Relaxed structures: P63/mmc NiAs(10-10) on Cmcm InI(010)

4 cells of NiAs(10-10) on 3 of InI(010), with [0001] along [100]; the film is strained by −1.7% and −2.9% in the plane and +2.4% along its normal. The learned potential PET-MAD placed the film on the substrate, for up to three pairs of terminations. DFT then relaxed up to 6 Å on each side of the interface, with the rest of the substrate held and the rest of the film rigid, and the same atoms of each slab alone.

The interface (32 As, 24 I, 24 In and 32 Ni atoms), relaxed in r2SCAN+rVV10:
112
Lattice="0 4.8519 0 -14.133 0 0 0 0 50.4" pbc="T T F"
In -12.947 4.851 6.85
In -8.236 4.851 6.85
In -3.525 4.851 6.85
I -10.589 2.431 7.423
I -5.878 2.431 7.423
I -1.167 2.431 7.423
I -12.952 0 10.058
I -8.241 0 10.058
I -3.53 0 10.058
In -10.606 2.416 10.638
In -5.895 2.416 10.638
In -1.184 2.416 10.638
In -12.955 2.426 13.153
In -8.244 2.426 13.153
In -3.533 2.426 13.153
I -10.6 0 13.741
I -5.889 0 13.741
I -1.178 0 13.741
I -12.955 2.426 16.361
I -8.244 2.426 16.361
I -3.533 2.426 16.361
In -10.6 0 16.949
In -5.889 0 16.949
In -1.178 0 16.949
In -12.955 0 19.468
In -8.244 0 19.468
In -3.533 0 19.468
I -10.6 2.426 20.056
I -5.889 2.426 20.056
I -1.178 2.426 20.056
I -12.955 0 22.675
I -8.244 0 22.675
I -3.533 0 22.675
In -10.6 2.426 23.263
In -5.889 2.426 23.263
In -1.178 2.426 23.263
In -13.015 2.366 25.77
In -8.231 2.375 25.771
In -3.472 2.379 25.763
I -10.587 4.812 26.234
I -5.887 4.82 26.275
I -1.172 4.819 26.383
I -12.867 2.321 28.975
I -8.25 2.351 29
I -3.581 2.419 28.974
In -5.825 0.057 29.409
In -10.646 4.752 29.351
In -1.206 0.046 29.732
As -13.627 4.351 32.147
As -2.983 4.511 32.149
As -6.513 4.305 32.151
As -10.087 4.489 32.16
Ni -8.247 0.733 33.237
Ni -11.794 3.213 33.24
Ni -8.355 3.209 33.247
Ni -4.709 3.217 33.243
Ni -1.286 3.224 33.235
Ni -11.893 0.74 33.261
Ni -4.81 0.743 33.266
Ni -1.187 0.757 33.301
As -10.068 1.916 34.182
As -3.004 1.928 34.187
As -13.598 2.043 34.183
As -6.537 2.022 34.183
As -11.834 4.391 35.289
As -8.302 4.399 35.28
As -4.769 4.388 35.292
As -1.236 4.377 35.298
Ni -13.607 0.762 36.33
Ni -10.071 0.755 36.347
Ni -6.531 0.764 36.331
Ni -10.066 3.176 36.343
Ni -3.005 3.174 36.348
Ni -3.001 0.751 36.352
Ni -13.596 3.185 36.362
Ni -6.539 3.185 36.356
As -11.835 1.966 37.421
As -8.302 1.966 37.421
As -4.769 1.966 37.421
As -1.235 1.966 37.421
As -13.602 4.392 38.431
As -10.069 4.392 38.431
As -6.535 4.392 38.431
As -3.002 4.392 38.431
Ni -11.836 0.749 39.504
Ni -8.303 0.749 39.504
Ni -4.769 0.749 39.504
Ni -1.236 0.749 39.504
Ni -11.834 3.183 39.503
Ni -8.301 3.183 39.503
Ni -4.768 3.183 39.503
Ni -1.234 3.183 39.503
As -13.602 1.966 40.532
As -10.068 1.966 40.532
As -6.535 1.966 40.532
As -3.002 1.966 40.532
As -11.837 4.39 41.663
As -8.303 4.39 41.663
As -4.77 4.39 41.663
As -1.237 4.39 41.663
Ni -13.604 0.777 42.544
Ni -10.071 0.777 42.544
Ni -6.538 0.777 42.544
Ni -3.004 0.777 42.544
Ni -13.601 3.149 42.548
Ni -10.068 3.149 42.548
Ni -6.535 3.149 42.548
Ni -3.001 3.149 42.548
As -11.835 1.962 43.637
As -8.302 1.962 43.637
As -4.768 1.962 43.637
As -1.235 1.962 43.637

The strained slab of P63/mmc NiAs(10-10) alone (32 As and 32 Ni atoms), relaxed in r2SCAN+rVV10:
64
Lattice="0 4.8519 0 -14.133 0 0 0 0 25.6" pbc="T T F"
As -10.064 4.059 7.056
As -2.999 4.059 7.056
As -13.599 4.676 7.057
As -6.532 4.677 7.056
Ni -11.592 0.697 8.154
Ni -8.539 0.696 8.156
Ni -4.524 0.696 8.155
Ni -1.472 0.696 8.155
Ni -12.07 3.188 8.155
Ni -8.057 3.188 8.154
Ni -5.007 3.188 8.155
Ni -0.993 3.187 8.155
As -13.598 1.698 9.032
As -6.532 1.696 9.031
As -10.065 2.186 9.033
As -2.999 2.186 9.032
As -11.831 4.369 10.189
As -8.298 4.366 10.19
As -4.765 4.368 10.19
As -1.231 4.367 10.19
Ni -13.598 0.72 11.243
Ni -10.063 0.741 11.207
Ni -6.531 0.72 11.243
Ni -2.998 0.741 11.207
Ni -13.597 3.145 11.21
Ni -6.531 3.145 11.211
Ni -10.066 3.165 11.245
Ni -2.998 3.165 11.245
As -11.831 1.942 12.296
As -8.298 1.942 12.296
As -4.765 1.942 12.296
As -1.231 1.942 12.296
As -13.598 4.368 13.306
As -10.065 4.368 13.306
As -6.531 4.368 13.306
As -2.998 4.368 13.306
Ni -11.832 0.725 14.379
Ni -8.299 0.725 14.379
Ni -4.765 0.725 14.379
Ni -1.232 0.725 14.379
Ni -11.83 3.159 14.378
Ni -8.297 3.159 14.378
Ni -4.763 3.159 14.378
Ni -1.23 3.159 14.378
As -13.598 1.942 15.407
As -10.064 1.942 15.407
As -6.531 1.942 15.407
As -2.998 1.942 15.407
As -11.832 4.366 16.538
As -8.299 4.366 16.538
As -4.766 4.366 16.538
As -1.233 4.366 16.538
Ni -13.6 0.753 17.419
Ni -10.067 0.753 17.419
Ni -6.534 0.753 17.419
Ni -3 0.753 17.419
Ni -13.597 3.125 17.423
Ni -10.064 3.125 17.423
Ni -6.531 3.125 17.423
Ni -2.997 3.125 17.423
As -11.831 1.938 18.512
As -8.297 1.938 18.512
As -4.764 1.938 18.512
As -1.231 1.938 18.512
